Relaxed surfaces of YMn4Ga4Al4 (I4/mmm)

Miller indices refer to the conventional cell with roughly a = 8.8 Å, c = 5.2 Å. A slab's termination, or an adsorbate's site, needn't be the most stable one. Unless it was free, the lattice is the bulk crystal's, which may come from another functional.

A (100) slab (12 Al, 12 Ga, 12 Mn and 3 Y atoms, net moment 36.6 μB), relaxed in r2SCAN with the first 13 atoms held:
39
Lattice="5.2803 0 0 0 8.758 0 0 0 27.0133" pbc="T T F"
Ga 2.64 1.424 12.029
Al 0 2.381 12.029
Y 2.64 4.379 12.029
Al 0 6.377 12.029
Ga 2.64 7.334 12.029
Ga 0 0 13.453
Al 0 4.379 14.027
Mn 1.32 2.189 14.218
Mn 3.96 2.189 14.218
Mn 1.32 6.568 14.218
Mn 3.96 6.568 14.218
Al 2.64 0 14.41
Ga 2.64 4.379 14.984
Al 2.64 1.94 7.589
Ga 0 3.086 7.617
Ga 0 5.672 7.617
Al 2.64 6.818 7.589
Y 0 0 7.668
Ga 2.64 4.379 9.032
Al 2.64 0 9.581
Mn 1.321 2.197 9.828
Mn 3.96 2.197 9.828
Mn 1.321 6.561 9.828
Mn 3.96 6.561 9.828
Al 0 4.379 10.074
Ga 0 0 10.591
Y 0 0 16.353
Al 2.64 2.028 16.43
Ga 0 2.979 16.393
Ga 0 5.779 16.393
Al 2.64 6.73 16.43
Ga 2.64 4.379 18.339
Al 2.64 0 18.404
Mn 1.29 2.144 18.685
Mn 3.991 2.144 18.685
Mn 1.29 6.613 18.685
Mn 3.991 6.613 18.685
Al 0 4.379 18.759
Ga 0 0 19.357

A (101) slab (12 Al, 12 Ga, 12 Mn and 3 Y atoms, net moment 39 μB), relaxed in r2SCAN with the first 13 atoms held:
39
Lattice="6.7321 0 0 1.0354 6.652 0 0 0 27.6368" pbc="T T F"
Ga 2.739 0.471 12.172
Mn 5.179 1.553 12.172
Ga 0.887 2.634 12.172
Mn 2.331 4.879 12.172
Y 5.697 4.879 12.172
Al 3.362 2.879 13.401
Ga 7.619 6.525 13.698
Mn 4.144 0.666 14.433
Al 5.961 2.474 14.433
Mn 1.295 3.992 14.433
Al 3.362 5.51 14.433
Ga 1.704 1.459 15.168
Al 5.961 5.105 15.465
Mn 3.331 0.097 7.479
Mn 0.609 3.276 7.479
Ga 4.808 2.323 7.571
Ga 3.035 4.393 7.571
Y 7.723 6.614 7.72
Al 5.478 4.691 8.756
Ga 1.931 1.654 9.098
Al 4.421 0.666 9.853
Mn 6.258 2.458 9.919
Al 1.338 4.266 9.853
Mn 3.391 5.805 9.919
Ga 3.81 3.263 10.56
Al 0.267 0.229 10.927
Y 3.628 3.107 16.648
Ga 5.568 0.839 16.71
Mn 6.986 3.109 16.712
Ga 1.686 5.373 16.71
Mn 4.147 6.424 16.712
Al 1.407 1.205 18.051
Ga 5.455 4.671 18.391
Al 3.938 0.647 19.034
Mn 5.905 2.205 19.011
Al 1.245 3.792 19.034
Mn 3.087 5.495 19.011
Ga 7.425 6.358 19.34
Al 3.694 3.164 19.856

A (111) slab (24 Al, 24 Ga, 24 Mn and 6 Y atoms, net moment 77.3 μB), relaxed in r2SCAN with the first 29 atoms held:
78
Lattice="10.2266 0 0 -2.7264 9.8565 0 0 0 26.7009" pbc="T T F"
Y 2.387 5.966 11.015
Ga 4.969 1.375 11.668
Ga 7.5 4.701 11.668
Al 0.348 1.511 11.932
Al 6.137 9.118 11.932
Mn -0.17 4.02 12.019
Mn 4.944 4.02 12.019
Mn -1.533 8.948 12.019
Mn 3.58 8.948 12.019
Al -0.687 6.53 12.107
Al 1.024 8.778 12.107
Ga 2.387 3.34 12.371
Ga 4.918 6.666 12.371
Y 7.5 2.075 13.024
Ga 2.387 0.81 13.677
Ga 7.356 7.34 13.677
Al 1.024 5.227 13.941
Al 2.735 7.476 13.941
Mn 4.944 0.129 14.028
Mn 10.057 0.129 14.028
Mn 3.58 5.057 14.028
Mn 8.694 5.057 14.028
Al 4.426 2.639 14.116
Al 6.137 4.887 14.116
Ga -0.195 2.775 14.38
Ga 4.774 9.305 14.38
Y -0.339 8.04 15.033
Ga 2.243 3.449 15.686
Ga 4.774 6.775 15.686
Ga -0.028 2.783 7.668
Ga 4.81 9.141 7.668
Mn 2.516 1.916 7.864
Mn 7.748 1.886 7.852
Al -1.371 6.941 7.863
Mn 1.209 6.862 7.905
Mn 6.324 6.92 7.864
Al 0.445 9.327 7.863
Al 2.116 4.481 8.09
Al 3.745 6.622 8.09
Ga 5.133 1.277 8.364
Ga 7.638 4.569 8.364
Y -2.71 9.844 8.954
Ga -0.126 5.214 9.583
Ga 2.442 8.588 9.583
Mn 6.306 2.983 9.946
Al 3.76 3.163 9.882
Al 5.454 5.389 9.882
Mn 1.214 2.971 10.031
Mn -0.16 7.904 10.001
Mn 4.96 7.895 10.031
Al 7.182 0.573 10.107
Al 8.863 2.782 10.107
Ga 2.553 0.687 10.34
Ga 7.519 7.213 10.34
Mn 3.561 1.167 16.002
Al 6.145 1.357 15.95
Al 7.83 3.572 15.95
Mn 2.185 6.12 16.016
Mn 7.325 6.113 16.002
Mn 8.706 1.157 16.14
Al 1.013 1.001 16.161
Al 6.805 8.613 16.161
Ga -0.399 5.408 16.492
Ga 2.182 8.799 16.492
Y 4.752 4.166 17.076
Ga -0.445 3.005 17.893
Ga 4.486 9.484 17.893
Al -1.754 7.406 18.028
Al -0.105 9.573 18.028
Mn 0.818 7.159 18.117
Mn 2.216 2.223 18.16
Mn 7.261 2.256 18.221
Al 1.684 4.709 18.167
Al 3.411 6.978 18.167
Mn 5.948 7.128 18.16
Ga 4.793 1.404 18.348
Ga 7.425 4.863 18.348
Y 9.894 0.253 18.904

A (110) slab (16 Al, 16 Ga, 16 Mn and 4 Y atoms, net moment 49.4 μB), relaxed in r2SCAN:
52
Lattice="5.2803 0 0 0 12.3857 0 0 0 27.6857" pbc="T T F"
Mn 1.299 0 7.598
Mn 3.982 0 7.598
Ga 0 2.079 8.644
Ga 0 10.306 8.644
Ga 2.64 3.973 8.746
Ga 2.64 8.413 8.746
Al 0 4.833 9.282
Al 0 7.553 9.282
Al 2.64 1.363 9.354
Al 2.64 11.022 9.354
Mn 1.307 3.076 10.738
Mn 3.973 3.076 10.738
Y 2.64 6.193 10.661
Mn 1.307 9.31 10.738
Mn 3.973 9.31 10.738
Y 0 0 10.855
Al 0 4.784 12.113
Al 0 7.602 12.113
Al 2.64 1.402 12.176
Al 2.64 10.984 12.176
Ga 2.64 4.122 12.8
Ga 2.64 8.263 12.8
Ga 0 2.099 12.878
Ga 0 10.287 12.878
Mn 1.319 6.193 13.799
Mn 3.961 6.193 13.799
Mn 1.319 0 13.886
Mn 3.961 0 13.886
Ga 0 4.094 14.807
Ga 0 8.292 14.807
Ga 2.64 2.071 14.885
Ga 2.64 10.315 14.885
Al 2.64 4.791 15.509
Al 2.64 7.595 15.509
Al 0 1.409 15.573
Al 0 10.977 15.573
Y 0 6.193 16.831
Mn 1.307 3.117 16.948
Mn 3.973 3.117 16.948
Mn 1.307 9.269 16.948
Mn 3.973 9.269 16.948
Y 2.64 0 17.025
Al 2.64 4.829 18.332
Al 2.64 7.556 18.332
Al 0 1.36 18.404
Al 0 11.026 18.404
Ga 2.64 2.22 18.939
Ga 2.64 10.165 18.939
Ga 0 4.113 19.042
Ga 0 8.272 19.042
Mn 1.299 6.193 20.088
Mn 3.982 6.193 20.088

A (100) slab (24 Al, 24 Ga, 24 Mn and 6 Y atoms, net moment 72.1 μB), relaxed in r2SCAN:
78
Lattice="5.2803 0 0 0 17.516 0 0 0 28.437" pbc="T T F"
Al 2.64 1.9 7.602
Al 2.64 15.589 7.619
Y 0 17.504 7.637
Ga 0 2.849 7.743
Ga 0 14.643 7.765
Ga 2.64 4.315 8.986
Ga 2.64 13.192 8.999
Ga 0 8.755 9.612
Al 2.64 17.511 9.612
Mn 1.339 6.499 9.667
Mn 3.941 6.499 9.667
Al 2.64 8.76 9.687
Mn 1.339 11.014 9.706
Mn 3.942 11.014 9.706
Mn 1.333 2.169 9.88
Mn 3.948 2.169 9.88
Mn 1.332 15.341 9.903
Mn 3.948 15.341 9.903
Al 0 4.339 10.049
Al 0 13.172 10.071
Ga 0 17.512 10.635
Al 0 2.38 12.045
Y 2.64 4.376 12.014
Al 0 6.434 11.951
Ga 2.64 7.367 11.999
Ga 2.64 10.159 12.034
Al 0 11.101 11.993
Y 2.64 13.139 12.018
Ga 2.64 1.41 12.058
Al 0 15.128 12.078
Ga 2.64 16.093 12.088
Ga 0 8.772 13.486
Ga 0 17.505 13.492
Al 0 4.398 13.977
Al 0 13.118 13.979
Mn 1.32 2.189 14.218
Mn 3.96 2.189 14.218
Mn 1.32 6.596 14.166
Mn 3.96 6.596 14.166
Mn 1.32 10.947 14.218
Mn 3.96 10.947 14.218
Mn 1.32 15.299 14.271
Mn 3.96 15.299 14.271
Al 2.64 8.777 14.458
Al 2.64 17.497 14.46
Ga 2.64 4.39 14.945
Ga 2.64 13.123 14.951
Ga 0 5.802 16.349
Y 0 0.003 16.423
Al 2.64 1.999 16.392
Ga 0 2.969 16.379
Al 2.64 6.767 16.359
Y 0 8.756 16.419
Al 2.64 10.794 16.444
Ga 0 11.736 16.403
Ga 0 14.528 16.438
Al 2.64 15.461 16.486
Ga 2.64 4.382 17.802
Al 2.64 0.04 18.388
Al 2.64 8.723 18.366
Mn 1.308 6.554 18.534
Mn 3.973 6.554 18.534
Mn 1.308 2.21 18.557
Mn 3.973 2.21 18.557
Mn 1.302 10.881 18.731
Mn 3.979 10.881 18.731
Al 0 4.384 18.825
Al 0 13.135 18.75
Ga 2.64 13.14 18.825
Mn 1.301 15.396 18.77
Mn 3.98 15.396 18.77
Ga 0 8.703 19.438
Ga 0 0.064 19.451
Ga 2.64 1.53 20.694
Ga 2.64 7.252 20.672
Al 0 2.479 20.835
Y 2.64 4.391 20.8
Al 0 6.306 20.818
